Relaxed structures from a DFT study of Mn substituting for Rh at the Σ3 (112)[1-10] symmetric tilt grain boundary in CsCl-type RhAl

They can include metastable forms and reference structures, such as a clean host or a free molecule. Learned potentials proposed many of the starting structures, and made any amorphous part.

A periodic cell (Al96MnRh95, net moment 4 μB), relaxed in r2SCAN with the first 24 atoms held:
192
Lattice="8.4246 5.159 0 -8.4246 5.159 0 0 0 29.5467" pbc="T T T"
Rh -2.107 2.631 0
Rh 2.106 2.631 0
Al -6.319 5.204 0
Al -2.106 5.204 0
Al 2.106 5.204 0
Al 6.318 5.204 0
Rh -2.106 7.79 0
Rh 2.106 7.79 0
Al 0 1.769 1.339
Al -4.212 6.928 1.339
Al 0 6.928 1.339
Al 4.212 6.928 1.339
Rh -4.213 4.329 1.374
Rh 0 4.329 1.374
Rh 4.213 4.329 1.374
Rh 0 9.488 1.374
Al 0 1.769 28.207
Rh -4.213 4.329 28.173
Rh 0 4.329 28.173
Rh 4.213 4.329 28.173
Al -4.212 6.928 28.207
Al 0 6.928 28.207
Al 4.212 6.928 28.207
Rh 0 9.488 28.173
Al -2.105 3.461 2.48
Al 2.107 3.461 2.481
Rh -6.318 6.055 2.51
Rh -2.105 6.055 2.51
Rh 2.107 6.054 2.51
Rh 6.319 6.055 2.51
Al -2.105 8.62 2.481
Al 2.107 8.62 2.48
Al 0.002 0.019 3.726
Al -4.21 5.179 3.727
Al 0.002 5.178 3.726
Al 4.214 5.178 3.726
Rh -4.211 2.593 3.774
Rh 0.002 2.593 3.775
Rh 4.214 2.593 3.775
Rh 0.001 7.752 3.775
Al -2.104 1.729 4.944
Al 2.109 1.73 4.944
Al -2.104 6.888 4.944
Al 2.109 6.888 4.943
Rh -6.316 4.314 4.954
Rh -2.103 4.314 4.954
Rh 2.109 4.313 4.955
Rh 6.321 4.313 4.955
Rh 0.004 0.865 6.175
Al -4.208 3.45 6.168
Al 0.004 3.451 6.174
Al 4.216 3.451 6.174
Rh -4.208 6.025 6.176
Rh 0.004 6.024 6.175
Rh 4.216 6.023 6.175
Al 0.004 8.61 6.174
Rh -2.101 2.585 7.386
Rh 2.111 2.586 7.389
Al -6.314 5.165 7.383
Al -2.101 5.165 7.383
Al 2.111 5.165 7.385
Al 6.324 5.165 7.385
Rh -2.102 7.745 7.39
Rh 2.111 7.744 7.385
Al 0.005 1.72 8.595
Rh -4.206 4.303 8.586
Rh 0.004 4.308 8.598
Rh 4.218 4.301 8.602
Al -4.206 6.883 8.606
Al 0.007 6.879 8.595
Al 4.218 6.876 8.594
Rh 0.008 9.467 8.597
Al -2.104 3.445 9.83
Al 2.118 3.441 9.828
Rh -6.31 6.016 9.818
Rh -2.101 6.016 9.819
Rh 2.115 6.016 9.817
Rh 6.324 6.016 9.817
Al -2.103 8.6 9.828
Al 2.118 8.604 9.83
Rh -4.204 2.579 10.992
Rh -0.007 2.586 10.99
Al -8.409 5.15 11.046
Al -4.204 5.144 11.014
Al -0.001 5.15 11.046
Al 4.22 5.147 11.035
Rh 0.024 7.745 10.99
Rh -4.204 7.709 11.053
Al -2.094 1.714 12.288
Al 2.066 1.732 12.264
Rh -6.257 4.31 12.295
Rh -2.15 4.309 12.294
Rh 2.105 4.277 12.257
Rh 6.336 4.276 12.257
Al -2.048 6.89 12.264
Al 2.112 6.874 12.289
Rh 0.004 0.838 13.391
Al -4.203 3.326 13.432
Al -0.002 3.4 13.429
Al 4.22 3.488 13.434
Rh 0.015 5.997 13.391
Rh 4.222 5.994 13.387
Al 0.02 8.559 13.429
Mn -4.202 6.03 13.528
Rh 2.136 2.521 14.747
Rh -2.114 7.679 14.747
Rh -2.09 2.528 14.777
Al -6.395 5.096 14.817
Al -2.008 5.095 14.817
Al 2.11 5.116 14.775
Al 6.336 5.115 14.775
Rh 2.115 7.687 14.777
Al -4.203 3.387 16.106
Al 0.015 3.389 16.117
Al 4.221 3.371 16.11
Rh -4.204 5.956 16.103
Rh 4.222 5.982 16.144
Al 0.003 8.548 16.117
Rh -0.004 0.839 16.16
Rh 0.022 5.999 16.16
Al 2.119 1.699 17.245
Al -2.103 6.858 17.244
Al -2.109 1.699 17.262
Rh -6.309 4.268 17.291
Rh -2.1 4.268 17.291
Rh 2.116 4.26 17.283
Rh 6.324 4.259 17.283
Al 2.125 6.858 17.262
Al -4.205 5.142 18.503
Al 0.01 5.142 18.506
Al 4.219 5.141 18.5
Rh -4.205 7.721 18.542
Rh 4.22 7.729 18.55
Al 0.004 10.301 18.506
Rh 0.006 2.57 18.55
Rh 0.009 7.729 18.55
Al -2.098 3.433 19.724
Al 2.114 3.433 19.718
Rh -6.312 6.009 19.728
Rh -2.1 6.009 19.727
Rh 2.114 6.008 19.731
Rh 6.323 6.008 19.731
Al -2.101 8.592 19.718
Al 2.111 8.592 19.724
Al 0.006 1.713 20.95
Rh 4.218 4.299 20.949
Al -4.207 6.872 20.948
Al 0.005 6.872 20.95
Rh -4.207 4.299 20.951
Rh 0.006 4.299 20.95
Al 4.218 6.872 20.951
Rh 0.005 9.458 20.951
Rh -2.102 2.58 22.163
Rh 2.111 2.58 22.16
Al -6.314 5.16 22.161
Al -2.101 5.16 22.161
Al 2.111 5.159 22.162
Al 6.322 5.159 22.162
Rh -2.102 7.739 22.16
Rh 2.111 7.739 22.163
Rh 0.003 0.86 23.371
Al -4.209 3.447 23.374
Al 0.004 3.446 23.373
Al 4.216 3.446 23.373
Rh -4.209 6.019 23.37
Rh 0.004 6.019 23.371
Rh 4.216 6.019 23.372
Al 0.003 8.605 23.373
Al -2.104 1.726 24.603
Al 2.109 1.726 24.602
Rh -6.316 4.31 24.593
Rh -2.104 4.31 24.593
Rh 2.109 4.31 24.593
Rh 6.321 4.309 24.592
Al -2.104 6.885 24.602
Al 2.109 6.885 24.603
Al 0.002 0.017 25.82
Rh -4.211 2.591 25.772
Rh 0.001 2.591 25.772
Rh 4.214 2.59 25.771
Al -4.211 5.176 25.82
Al 0.002 5.176 25.82
Al 4.214 5.176 25.82
Rh 0.001 7.75 25.772
Rh -6.318 6.054 27.037
Rh -2.105 6.054 27.037
Rh 2.107 6.053 27.037
Rh 6.32 6.053 27.037
Al -2.106 3.46 27.066
Al 2.107 3.46 27.066
Al -2.105 8.619 27.066
Al 2.107 8.619 27.066

A periodic cell (Al96MnRh95, net moment 2.6 μB), relaxed in r2SCAN with the first 24 atoms held:
192
Lattice="8.4246 5.159 0 -8.4246 5.159 0 0 0 29.5467" pbc="T T T"
Rh -2.107 2.631 0
Rh 2.106 2.631 0
Al -6.319 5.204 0
Al -2.106 5.204 0
Al 2.106 5.204 0
Al 6.318 5.204 0
Rh -2.106 7.79 0
Rh 2.106 7.79 0
Al 0 1.769 1.339
Al -4.212 6.928 1.339
Al 0 6.928 1.339
Al 4.212 6.928 1.339
Rh -4.213 4.329 1.374
Rh 0 4.329 1.374
Rh 4.213 4.329 1.374
Rh 0 9.488 1.374
Al 0 1.769 28.207
Rh -4.213 4.329 28.173
Rh 0 4.329 28.173
Rh 4.213 4.329 28.173
Al -4.212 6.928 28.207
Al 0 6.928 28.207
Al 4.212 6.928 28.207
Rh 0 9.488 28.173
Al -2.105 3.46 2.479
Al 2.107 3.461 2.48
Rh -6.318 6.054 2.509
Rh -2.105 6.054 2.509
Rh 2.107 6.054 2.509
Rh 6.319 6.054 2.509
Al -2.105 8.62 2.48
Al 2.107 8.62 2.48
Al 0.002 0.018 3.726
Al -4.211 5.178 3.725
Al 0.002 5.177 3.725
Al 4.214 5.177 3.726
Rh -4.211 2.591 3.774
Rh 0.001 2.591 3.774
Rh 4.213 2.592 3.774
Rh 0.002 7.751 3.774
Al -2.104 1.727 4.943
Al 2.108 1.728 4.943
Al -2.104 6.887 4.942
Al 2.109 6.887 4.943
Rh -6.316 4.312 4.953
Rh -2.104 4.312 4.951
Rh 2.109 4.312 4.953
Rh 6.321 4.312 4.952
Rh 0.004 0.862 6.175
Al -4.209 3.449 6.171
Al 0.004 3.449 6.171
Al 4.216 3.449 6.173
Rh -4.21 6.022 6.173
Rh 0.004 6.022 6.173
Rh 4.215 6.021 6.175
Al 0.003 8.608 6.173
Rh -2.102 2.582 7.382
Rh 2.111 2.583 7.384
Al -6.314 5.163 7.385
Al -2.101 5.159 7.375
Al 2.111 5.162 7.385
Al 6.323 5.161 7.383
Rh -2.101 7.742 7.381
Rh 2.11 7.742 7.384
Al 0.006 1.717 8.596
Rh -4.207 4.302 8.592
Rh 0.006 4.302 8.591
Rh 4.218 4.303 8.596
Al -4.208 6.876 8.594
Al 0.007 6.876 8.594
Al 4.218 6.876 8.596
Rh 0.005 9.462 8.597
Al -2.1 3.433 9.822
Al 2.112 3.439 9.826
Rh -6.312 6.013 9.816
Rh -2.1 6.006 9.797
Rh 2.112 6.014 9.816
Rh 6.325 6.011 9.815
Al -2.099 8.6 9.826
Al 2.114 8.598 9.826
Rh 0.008 2.573 10.993
Al -4.206 5.147 11.043
Al 0.008 5.147 11.043
Al 4.223 5.149 11.048
Rh -4.205 7.735 10.991
Rh 0.008 7.735 10.991
Rh 4.219 7.732 10.993
Al 0.003 10.308 11.047
Al -2.098 6.851 12.218
Al -2.098 1.695 12.288
Al 2.125 1.704 12.297
Rh -6.305 4.276 12.258
Rh -2.098 4.257 12.254
Rh 2.108 4.276 12.258
Rh 6.326 4.254 12.292
Al 2.104 6.863 12.297
Rh 0.018 0.843 13.399
Al -4.207 3.401 13.429
Al 0.011 3.4 13.428
Al 4.196 3.419 13.427
Rh -4.154 6.023 13.391
Rh -0.039 6.022 13.391
Rh 4.213 6.002 13.399
Al 0.032 8.577 13.428
Rh -2.096 2.514 14.773
Rh 2.107 2.556 14.773
Al -2.095 5.024 14.773
Al -6.271 5.143 14.773
Al 2.079 5.143 14.773
Al 6.33 5.118 14.773
Mn -2.098 7.586 14.773
Rh 2.126 7.715 14.773
Rh 0.018 0.844 16.148
Al -4.207 3.402 16.118
Al 0.011 3.402 16.118
Al 4.196 3.42 16.119
Rh 4.212 6.003 16.148
Al 0.032 8.578 16.119
Rh -4.155 6.024 16.155
Rh -0.04 6.024 16.155
Al 2.125 1.705 17.25
Al 2.104 6.864 17.25
Al -2.098 1.696 17.258
Rh -6.305 4.277 17.288
Rh -2.099 4.257 17.293
Rh 2.108 4.277 17.289
Rh 6.326 4.255 17.255
Al -2.098 6.852 17.328
Al -4.206 5.148 18.504
Al 0.008 5.148 18.504
Al 4.223 5.15 18.499
Al 0.003 10.309 18.499
Rh 0.008 2.574 18.553
Rh -4.205 7.736 18.556
Rh 0.008 7.736 18.556
Rh 4.219 7.733 18.553
Al -2.1 3.434 19.724
Al 2.111 3.44 19.721
Rh -6.312 6.014 19.73
Rh -2.1 6.007 19.749
Rh 2.112 6.015 19.73
Rh 6.325 6.012 19.731
Al -2.1 8.601 19.72
Al 2.114 8.599 19.721
Al 0.006 1.718 20.951
Rh -4.208 4.303 20.955
Rh 0.006 4.303 20.955
Rh 4.218 4.304 20.95
Al -4.209 6.877 20.952
Al 0.007 6.877 20.952
Al 4.218 6.877 20.951
Rh 0.005 9.463 20.95
Rh -2.102 2.583 22.165
Rh 2.111 2.584 22.163
Al -6.314 5.163 22.161
Al -2.102 5.16 22.172
Al 2.111 5.163 22.161
Al 6.323 5.162 22.163
Rh -2.102 7.743 22.165
Rh 2.11 7.743 22.163
Rh 0.004 0.862 23.372
Al -4.209 3.449 23.375
Al 0.003 3.449 23.375
Al 4.216 3.45 23.374
Rh -4.21 6.022 23.374
Rh 0.004 6.022 23.374
Rh 4.215 6.021 23.372
Al 0.003 8.609 23.374
Al -2.104 1.728 24.604
Al 2.108 1.728 24.604
Rh -6.316 4.312 24.593
Rh -2.104 4.312 24.596
Rh 2.109 4.312 24.593
Rh 6.321 4.313 24.594
Al -2.104 6.888 24.605
Al 2.109 6.887 24.604
Al 0.002 0.018 25.821
Rh -4.211 2.592 25.772
Rh 0.001 2.592 25.772
Rh 4.213 2.593 25.773
Al -4.211 5.178 25.821
Al 0.002 5.178 25.822
Al 4.214 5.178 25.821
Rh 0.002 7.751 25.773
Rh -6.318 6.054 27.037
Rh -2.105 6.055 27.038
Rh 2.107 6.054 27.037
Rh 6.319 6.054 27.037
Al -2.105 3.461 27.068
Al 2.107 3.461 27.066
Al -2.105 8.62 27.067
Al 2.107 8.62 27.066

A periodic cell (Al96MnRh95, net moment 3.5 μB), relaxed in r2SCAN with the first 24 atoms held:
192
Lattice="8.4246 5.159 0 -8.4246 5.159 0 0 0 29.5467" pbc="T T T"
Rh -2.107 2.631 0
Rh 2.106 2.631 0
Al -6.319 5.204 0
Al -2.106 5.204 0
Al 2.106 5.204 0
Al 6.318 5.204 0
Rh -2.106 7.79 0
Rh 2.106 7.79 0
Al 0 1.769 1.339
Al -4.212 6.928 1.339
Al 0 6.928 1.339
Al 4.212 6.928 1.339
Rh -4.213 4.329 1.374
Rh 0 4.329 1.374
Rh 4.213 4.329 1.374
Rh 0 9.488 1.374
Al 0 1.769 28.207
Rh -4.213 4.329 28.173
Rh 0 4.329 28.173
Rh 4.213 4.329 28.173
Al -4.212 6.928 28.207
Al 0 6.928 28.207
Al 4.212 6.928 28.207
Rh 0 9.488 28.173
Al -2.105 3.461 2.48
Al 2.107 3.461 2.479
Rh -6.318 6.054 2.509
Rh -2.105 6.054 2.508
Rh 2.107 6.054 2.509
Rh 6.319 6.054 2.509
Al -2.105 8.62 2.48
Al 2.107 8.62 2.479
Al 0.002 0.018 3.725
Al -4.21 5.177 3.725
Al 0.002 5.177 3.725
Al 4.214 5.177 3.725
Rh -4.211 2.591 3.774
Rh 0.002 2.591 3.775
Rh 4.213 2.591 3.774
Rh 0.002 7.75 3.773
Al -2.103 1.728 4.942
Al 2.109 1.727 4.943
Al -2.103 6.885 4.938
Al 2.109 6.886 4.943
Rh -6.316 4.311 4.952
Rh -2.103 4.312 4.951
Rh 2.109 4.311 4.953
Rh 6.321 4.312 4.952
Rh 0.004 0.862 6.176
Al -4.209 3.449 6.172
Al 0.004 3.449 6.172
Al 4.215 3.448 6.169
Rh -4.209 6.02 6.174
Rh 0.005 6.02 6.174
Rh 4.216 6.021 6.175
Al 0.005 8.607 6.169
Rh -2.101 2.583 7.384
Rh 2.112 2.582 7.386
Al -6.312 5.161 7.383
Al -2.101 5.16 7.383
Al 2.11 5.161 7.383
Al 6.323 5.165 7.384
Rh -2.101 7.737 7.373
Rh 2.11 7.741 7.386
Al 0.002 1.716 8.595
Rh -4.205 4.301 8.596
Rh 0.005 4.301 8.596
Rh 4.217 4.3 8.59
Al -4.202 6.876 8.6
Al 0.002 6.876 8.6
Al 4.222 6.875 8.595
Rh 0.008 9.459 8.59
Al -2.099 3.432 9.822
Al 2.119 3.433 9.828
Rh -6.299 6.016 9.813
Rh -2.099 6.008 9.816
Rh 2.101 6.016 9.813
Rh 6.325 5.99 9.839
Al -2.099 8.583 9.786
Al 2.108 8.592 9.828
Rh 0.014 2.574 10.995
Al -4.208 5.149 11.044
Al 0.011 5.149 11.044
Al -8.376 5.157 11.012
Al 4.178 5.159 11.012
Rh 4.214 7.733 10.996
Rh -4.169 7.756 11.018
Rh -0.026 7.754 11.017
Al 2.106 1.692 12.3
Al -2.098 1.764 12.279
Rh -6.309 4.26 12.263
Rh -2.098 4.271 12.26
Rh 2.113 4.26 12.263
Mn 6.326 4.301 12.3
Al -2.097 6.82 12.298
Al 2.123 6.851 12.299
Rh -0.047 0.787 13.374
Al -4.205 3.378 13.439
Al 0.009 3.377 13.439
Rh 4.276 5.947 13.374
Rh -4.212 5.977 13.4
Rh 0.018 5.977 13.4
Al 4.174 3.359 13.47
Al 0.055 8.517 13.469
Rh -2.096 7.715 14.748
Rh -2.096 2.542 14.775
Rh 2.105 2.528 14.784
Al -6.312 5.117 14.775
Al -2.095 5.123 14.778
Al 2.121 5.117 14.776
Rh 2.128 7.688 14.783
Al 6.328 5.129 14.854
Rh 0.014 0.836 16.149
Al -4.203 3.399 16.117
Al 0.007 3.399 16.117
Al 4.22 3.395 16.13
Rh 4.216 5.995 16.149
Al 0.009 8.554 16.129
Rh -4.198 5.999 16.154
Rh 0.004 5.999 16.154
Al -2.098 1.705 17.261
Al 2.117 1.703 17.262
Rh -6.309 4.269 17.289
Rh -2.098 4.268 17.286
Rh 2.112 4.269 17.289
Rh 6.326 4.267 17.299
Al -2.098 6.861 17.259
Al 2.112 6.862 17.262
Al -4.205 5.148 18.505
Al 0.007 5.148 18.505
Al 4.216 5.149 18.506
Al 0.01 10.309 18.506
Rh -4.204 2.574 18.552
Rh 0.007 2.575 18.552
Rh -4.204 7.733 18.557
Rh 0.006 7.734 18.557
Al -2.1 3.437 19.723
Al 2.112 3.438 19.723
Rh -6.312 6.013 19.733
Rh -2.1 6.011 19.733
Rh 2.112 6.013 19.733
Rh 6.325 6.013 19.733
Al -2.1 8.595 19.73
Al 2.113 8.597 19.723
Al 0.005 1.717 20.952
Rh -4.207 4.303 20.954
Rh 0.005 4.303 20.954
Rh 4.217 4.304 20.954
Al -4.207 6.875 20.954
Al 0.006 6.875 20.953
Al 4.218 6.876 20.952
Rh 0.006 9.463 20.954
Rh -2.102 2.583 22.164
Rh 2.111 2.583 22.164
Al -6.314 5.163 22.164
Al -2.102 5.162 22.164
Al 2.11 5.162 22.164
Al 6.323 5.163 22.164
Rh -2.101 7.741 22.165
Rh 2.111 7.742 22.164
Rh 0.004 0.863 23.373
Al -4.209 3.449 23.375
Al 0.003 3.449 23.375
Al 4.215 3.45 23.375
Rh -4.209 6.022 23.374
Rh 0.004 6.022 23.374
Rh 4.216 6.022 23.373
Al 0.004 8.609 23.375
Al -2.104 1.728 24.604
Al 2.108 1.728 24.604
Rh -6.316 4.312 24.595
Rh -2.104 4.312 24.595
Rh 2.109 4.312 24.595
Rh 6.321 4.312 24.595
Al -2.104 6.887 24.605
Al 2.109 6.887 24.604
Al 0.002 0.019 25.821
Rh -4.211 2.592 25.773
Rh 0.001 2.592 25.773
Rh 4.214 2.592 25.773
Al -4.21 5.177 25.822
Al 0.002 5.177 25.822
Al 4.214 5.178 25.821
Rh 0.002 7.751 25.773
Rh -6.317 6.055 27.037
Rh -2.105 6.054 27.038
Rh 2.107 6.054 27.038
Rh 6.319 6.055 27.038
Al -2.105 3.461 27.067
Al 2.107 3.461 27.067
Al -2.105 8.62 27.067
Al 2.107 8.62 27.067

A slab (Al96MnRh95, net moment 4.6 μB), relaxed in r2SCAN with the first 24 atoms held:
192
Lattice="8.4246 5.159 0 -8.4246 5.159 0 0 0 41.01" pbc="T T F"
Rh -4.213 4.344 18.525
Rh 0 4.344 18.525
Rh 4.213 4.344 18.525
Rh 0 9.503 18.525
Al 0 1.785 18.557
Al -4.212 6.944 18.557
Al 0 6.944 18.557
Al 4.212 6.944 18.557
Rh -2.107 2.648 19.896
Rh 2.106 2.648 19.896
Al -6.319 5.22 19.896
Al -2.106 5.22 19.896
Al 2.106 5.22 19.896
Al 6.318 5.22 19.896
Rh -2.106 7.807 19.896
Rh 2.106 7.807 19.896
Al 0 1.784 21.236
Al -4.212 6.943 21.236
Al 0 6.943 21.236
Al 4.212 6.943 21.236
Rh -4.213 4.344 21.27
Rh 0 4.344 21.27
Rh 4.213 4.344 21.27
Rh 0 9.503 21.27
Al 0 3.402 6.514
Al -0.017 8.561 6.514
Rh -0.028 0.814 6.603
Al 4.205 3.445 6.589
Al -4.22 3.609 6.56
Rh 0.014 5.972 6.604
Rh -4.219 6.06 6.588
Al 2.082 1.655 7.531
Al -2.096 6.815 7.531
Al -2.129 1.631 7.557
Rh -6.326 4.194 7.643
Rh -2.115 4.194 7.644
Al 2.114 6.79 7.558
Rh 2.12 4.225 7.676
Rh 6.29 4.226 7.677
Al 4.205 5.163 8.763
Rh 4.204 7.68 8.847
Rh -0.01 2.552 8.926
Al -0.01 5.136 8.867
Al -4.22 5.16 8.867
Rh -4.22 7.721 8.937
Rh -0.005 7.711 8.926
Al -0.005 10.295 8.867
Al -2.122 3.424 10.036
Al 2.107 8.583 10.036
Al 2.1 3.424 10.052
Rh -6.327 6.006 10.098
Rh -2.112 6.006 10.097
Rh 2.114 6.005 10.096
Rh 6.296 6.005 10.095
Al -2.114 8.583 10.052
Al -0.013 1.708 11.296
Rh -4.218 4.291 11.304
Rh -0.004 4.291 11.305
Rh 4.206 4.292 11.303
Al -4.218 6.87 11.305
Al 0.001 6.867 11.296
Al 4.206 6.873 11.28
Rh -0.009 9.451 11.305
Rh -2.115 2.59 12.515
Rh 2.099 2.586 12.521
Al -6.325 5.162 12.502
Al -2.11 5.162 12.502
Al 2.104 5.161 12.501
Al 6.31 5.161 12.501
Rh -2.11 7.745 12.522
Rh 2.103 7.749 12.515
Rh -0.007 0.866 13.722
Al -4.217 3.454 13.721
Al -0.005 3.453 13.721
Al 4.208 3.456 13.717
Rh -4.217 6.027 13.727
Rh -0.002 6.025 13.722
Rh 4.208 6.028 13.718
Al -0.004 8.611 13.721
Al -2.11 1.736 14.947
Al 2.103 1.736 14.949
Rh -6.322 4.321 14.943
Rh -2.109 4.321 14.943
Rh 2.104 4.321 14.943
Rh 6.315 4.322 14.944
Al -2.109 6.895 14.949
Al 2.104 6.895 14.946
Rh -4.215 2.602 16.122
Rh -0.003 2.602 16.123
Rh 4.21 2.603 16.124
Rh -0.002 7.76 16.123
Al -0.003 0.028 16.169
Al -4.215 5.188 16.17
Al -0.002 5.187 16.169
Al 4.21 5.188 16.167
Al -2.107 3.473 17.414
Al 2.105 3.473 17.413
Rh -6.32 6.066 17.386
Rh -2.107 6.066 17.387
Rh 2.105 6.066 17.387
Rh 6.317 6.066 17.387
Al -2.107 8.632 17.413
Al 2.105 8.632 17.413
Al -2.107 3.476 22.378
Al 2.106 3.475 22.377
Rh -6.32 6.068 22.406
Rh -2.107 6.068 22.406
Rh 2.105 6.069 22.406
Rh 6.317 6.069 22.406
Al -2.107 8.634 22.377
Al 2.105 8.635 22.377
Al -0.002 0.034 23.625
Al -4.215 5.193 23.625
Al -0.002 5.192 23.625
Al 4.21 5.192 23.624
Rh -4.214 2.608 23.671
Rh -0.002 2.608 23.672
Rh 4.21 2.607 23.671
Rh -0.002 7.766 23.672
Al -2.109 1.742 24.841
Al 2.103 1.742 24.841
Al -2.109 6.901 24.841
Al 2.103 6.901 24.841
Rh -6.321 4.326 24.853
Rh -2.109 4.326 24.852
Rh 2.103 4.327 24.851
Rh 6.316 4.327 24.851
Rh -0.004 0.879 26.073
Al -4.216 3.464 26.076
Al -0.004 3.463 26.076
Al 4.208 3.462 26.069
Rh -4.217 6.037 26.073
Rh -0.004 6.038 26.073
Rh 4.208 6.039 26.07
Al -0.004 8.623 26.076
Rh -2.111 2.595 27.282
Rh 2.101 2.594 27.28
Al -6.324 5.174 27.283
Al -2.111 5.174 27.283
Al 2.1 5.174 27.279
Al 6.314 5.175 27.279
Rh -2.111 7.753 27.28
Rh 2.101 7.754 27.282
Al -0.004 1.732 28.512
Rh -4.218 4.315 28.495
Rh -0.006 4.317 28.493
Rh 4.206 4.316 28.479
Al -4.218 6.889 28.511
Al -0.008 6.891 28.512
Al 4.206 6.889 28.509
Rh -0.006 9.476 28.492
Al -2.112 3.439 29.718
Al 2.1 3.44 29.717
Rh -6.326 6.018 29.706
Rh -2.112 6.018 29.706
Rh 2.096 6.018 29.701
Rh 6.314 6.018 29.701
Al -2.113 8.599 29.717
Al 2.098 8.598 29.717
Rh -0.004 2.585 30.912
Rh 4.205 2.586 30.902
Al 4.204 5.146 30.939
Rh -0.012 7.745 30.912
Rh 4.205 7.732 30.916
Al -4.22 5.158 30.97
Al -0.008 5.158 30.978
Al 8.417 5.158 30.978
Al -2.107 1.702 32.138
Rh -6.329 4.273 32.105
Rh -2.111 4.274 32.105
Rh 2.109 4.289 32.105
Rh 6.299 4.29 32.104
Al 2.091 6.86 32.138
Al 2.101 1.711 32.153
Al -2.117 6.87 32.153
Rh 4.204 5.938 33.341
Rh -4.22 5.959 33.341
Rh -0.002 0.795 33.357
Rh -0.01 5.955 33.357
Al -4.219 3.437 33.455
Al 0.004 3.399 33.497
Al 4.205 3.381 33.499
Al -0.019 8.559 33.496
Rh -2.128 2.508 34.442
Rh 2.1 2.54 34.43
Rh -2.114 7.699 34.429
Rh 2.115 7.666 34.442
Al -6.305 5.124 34.518
Al -2.134 5.123 34.519
Al 2.06 5.118 34.52
Al 6.349 5.118 34.519
Mn 4.206 6.974 35.74
